Relaxed structures: Fm-3m Al(100) on Fm-3m HfC(100)

13 cells of Al(100) on 10 of HfC(100), with [051] along [01-2]; the film is strained by +2.1% and +2.1% in the plane and −2.1% along its normal. The learned potential PET-MAD placed the film on the substrate, for up to three pairs of terminations. DFT then relaxed up to 6 Å on each side of the interface, with the rest of the substrate held and the rest of the film rigid, and the same atoms of each slab alone.

The interface (Al78C50Hf50), relaxed in r2SCAN+rVV10:
178
Lattice="3.2753 9.826 0 -9.826 3.2753 0 0 0 35.84" pbc="T T F"
C -1.639 1.635 7.14
C -8.19 4.91 7.14
C -4.914 4.91 7.14
C -1.639 4.91 7.14
C 1.636 4.91 7.14
C -4.914 8.185 7.14
C -1.639 8.185 7.14
C 1.636 8.185 7.14
C -4.914 11.461 7.14
C -1.639 11.461 7.14
Hf -0.001 0 7.22
Hf -6.551 3.275 7.22
Hf -3.276 3.275 7.22
Hf -0.001 3.275 7.22
Hf -6.551 6.551 7.22
Hf -3.276 6.551 7.22
Hf -0.001 6.551 7.22
Hf -6.551 9.826 7.22
Hf -3.276 9.826 7.22
Hf -0.001 9.826 7.22
C -6.553 3.273 9.424
C -3.277 3.273 9.424
C -0.002 3.273 9.424
C -6.553 6.548 9.424
C -3.277 6.548 9.424
C -0.002 6.549 9.424
C -6.553 9.824 9.424
C -3.277 9.824 9.424
C -0.002 9.824 9.424
C 3.273 9.824 9.424
Hf -4.912 1.638 9.479
Hf -1.637 1.639 9.479
Hf -8.188 4.914 9.479
Hf -4.912 4.914 9.479
Hf -1.637 4.914 9.479
Hf 1.638 4.914 9.479
Hf -4.912 8.189 9.479
Hf -1.637 8.189 9.479
Hf 1.638 8.189 9.479
Hf -4.912 11.464 9.479
Hf 0 0 11.756
C -4.913 1.638 11.756
C -1.638 1.638 11.756
Hf -6.551 3.275 11.756
Hf -3.275 3.275 11.756
Hf 0 3.275 11.756
C -8.188 4.913 11.756
C -4.913 4.913 11.756
C -1.638 4.913 11.756
C 1.638 4.913 11.756
Hf -6.551 6.551 11.756
Hf -3.275 6.551 11.756
Hf 0 6.551 11.756
C -4.913 8.188 11.756
C -1.638 8.188 11.756
C 1.638 8.188 11.756
Hf -6.551 9.826 11.756
Hf -3.275 9.826 11.756
Hf 0 9.826 11.756
C -4.913 11.464 11.756
Hf -1.637 1.638 14.042
Hf -4.908 4.906 14.049
Hf 1.632 4.908 14.049
Hf -4.913 8.188 14.031
Hf -1.631 8.193 14.049
Hf -4.917 11.47 14.049
Hf -4.909 1.636 14.051
C -9.822 3.277 14.099
C -6.55 3.275 14.102
C -3.278 3.273 14.098
C -0.002 3.279 14.099
Hf -8.192 4.914 14.051
Hf -1.639 4.909 14.051
C -6.55 6.556 14.095
C -3.28 6.551 14.096
C 0 6.551 14.102
Hf 1.639 8.192 14.051
C -6.545 9.825 14.095
C -3.276 9.82 14.096
C 0.002 9.822 14.099
Hf -0.013 0.025 16.329
Hf -6.55 3.275 16.305
Hf -3.261 3.25 16.328
Hf -0.024 3.261 16.329
Hf -6.546 6.56 16.288
Hf -3.284 6.554 16.29
Hf 0.001 6.55 16.306
Hf -6.541 9.821 16.288
Hf -3.279 9.816 16.289
Hf 0.026 9.839 16.329
C -1.637 1.637 16.361
C -8.172 4.922 16.39
C -4.912 4.917 16.392
C -1.647 4.929 16.391
C -8.183 8.187 16.39
C -4.912 8.188 16.447
C -1.642 8.188 16.393
C 1.648 8.172 16.39
C -4.913 11.458 16.391
C -1.653 11.454 16.391
Al -4.864 4.946 18.414
Al -7.866 5.064 18.409
Al -1.785 5.228 18.41
Al 1.791 7.864 18.41
Al -8.149 8.143 18.412
Al -1.672 8.239 18.414
Al -1.955 11.315 18.411
Al -4.96 11.424 18.412
Al -4.917 8.182 18.493
Al -0.095 0.405 19.271
Al -3.164 2.859 19.267
Al -0.403 3.169 19.271
Al 0.418 9.926 19.268
Al -5.955 6.42 20.505
Al -3.147 7.124 20.489
Al -6.661 9.23 20.504
Al -3.848 9.935 20.485
Al -7.919 2.813 20.869
Al -5.162 3.719 20.87
Al 0.462 5.166 20.872
Al -0.444 7.921 20.867
Al -2.282 4.504 21.031
Al -8.58 5.558 21.031
Al 2.3 8.579 21.03
Al -1.229 10.802 21.031
Al -1.63 1.631 21.11
Al -4.902 8.18 22.679
Al -4.177 5.454 22.798
Al -7.628 7.454 22.798
Al -2.178 8.905 22.797
Al -5.629 10.905 22.797
Al 0.164 0.585 22.908
Al -3.42 2.672 22.909
Al -0.584 3.421 22.909
Al -6.871 4.645 22.865
Al -1.369 6.211 22.865
Al 1.388 6.873 22.866
Al 0.604 9.662 22.907
Al -2.934 11.714 22.866
Al -1.628 1.629 24.789
Al -7.927 2.889 24.789
Al -5.155 3.644 24.789
Al -2.384 4.4 24.789
Al 0.388 5.156 24.789
Al -8.682 5.66 24.789
Al -5.911 6.416 24.789
Al -3.14 7.172 24.789
Al -0.368 7.928 24.789
Al 2.403 8.684 24.789
Al -6.667 9.187 24.789
Al -3.895 9.943 24.789
Al -1.124 10.699 24.789
Al 0.134 0.62 26.768
Al -3.393 2.636 26.768
Al -0.622 3.392 26.768
Al -6.92 4.652 26.768
Al -4.149 5.407 26.768
Al -1.377 6.163 26.768
Al 1.394 6.919 26.768
Al -7.676 7.423 26.768
Al -4.905 8.179 26.768
Al -2.133 8.935 26.768
Al 0.638 9.691 26.768
Al -5.661 10.95 26.768
Al -2.889 11.706 26.768
Al -1.63 1.627 28.764
Al -7.929 2.887 28.764
Al -5.157 3.643 28.764
Al -2.386 4.398 28.764
Al 0.386 5.154 28.764
Al -8.684 5.658 28.764
Al -5.913 6.414 28.764
Al -3.142 7.17 28.764
Al -0.37 7.926 28.764
Al 2.401 8.682 28.764
Al -6.669 9.185 28.764
Al -3.897 9.941 28.764
Al -1.126 10.697 28.764

The strained slab of Fm-3m Al(100) alone (Al78), relaxed in r2SCAN+rVV10:
78
Lattice="3.2753 9.826 0 -9.826 3.2753 0 0 0 23.04" pbc="T T F"
Al 0.141 0.62 6.643
Al -3.386 2.635 6.643
Al -0.615 3.391 6.643
Al -6.914 4.651 6.643
Al -4.142 5.407 6.643
Al -1.371 6.162 6.643
Al 1.401 6.918 6.643
Al -7.669 7.422 6.643
Al -4.898 8.178 6.643
Al -2.127 8.934 6.643
Al 0.645 9.69 6.643
Al -5.654 10.95 6.643
Al -2.882 11.705 6.643
Al -1.623 1.628 8.613
Al -7.921 2.887 8.613
Al -5.15 3.643 8.613
Al -2.378 4.399 8.613
Al 0.393 5.155 8.613
Al -8.677 5.659 8.613
Al -5.906 6.415 8.613
Al -3.134 7.17 8.613
Al -0.363 7.926 8.613
Al 2.409 8.682 8.613
Al -6.662 9.186 8.613
Al -3.89 9.942 8.613
Al -1.119 10.698 8.613
Al 0.141 0.62 10.565
Al -3.386 2.636 10.565
Al -0.614 3.392 10.565
Al -6.913 4.651 10.565
Al -4.142 5.407 10.565
Al -1.37 6.163 10.565
Al 1.401 6.919 10.565
Al -7.669 7.423 10.565
Al -4.898 8.179 10.565
Al -2.126 8.935 10.565
Al 0.645 9.69 10.565
Al -5.653 10.95 10.565
Al -2.882 11.706 10.565
Al -1.622 1.628 12.512
Al -7.921 2.888 12.512
Al -5.15 3.644 12.512
Al -2.378 4.4 12.512
Al 0.393 5.156 12.512
Al -8.677 5.66 12.512
Al -5.905 6.415 12.512
Al -3.134 7.171 12.512
Al -0.362 7.927 12.512
Al 2.409 8.683 12.512
Al -6.661 9.187 12.512
Al -3.89 9.943 12.512
Al -1.118 10.698 12.512
Al 0.14 0.62 14.491
Al -3.387 2.635 14.491
Al -0.616 3.391 14.491
Al -6.915 4.651 14.491
Al -4.143 5.407 14.491
Al -1.372 6.163 14.491
Al 1.4 6.919 14.491
Al -7.671 7.423 14.491
Al -4.899 8.178 14.491
Al -2.128 8.934 14.491
Al 0.644 9.69 14.491
Al -5.655 10.95 14.491
Al -2.884 11.706 14.491
Al -1.624 1.626 16.487
Al -7.923 2.886 16.487
Al -5.152 3.642 16.487
Al -2.38 4.398 16.487
Al 0.391 5.154 16.487
Al -8.679 5.658 16.487
Al -5.907 6.413 16.487
Al -3.136 7.169 16.487
Al -0.365 7.925 16.487
Al 2.407 8.681 16.487
Al -6.663 9.185 16.487
Al -3.892 9.941 16.487
Al -1.12 10.697 16.487
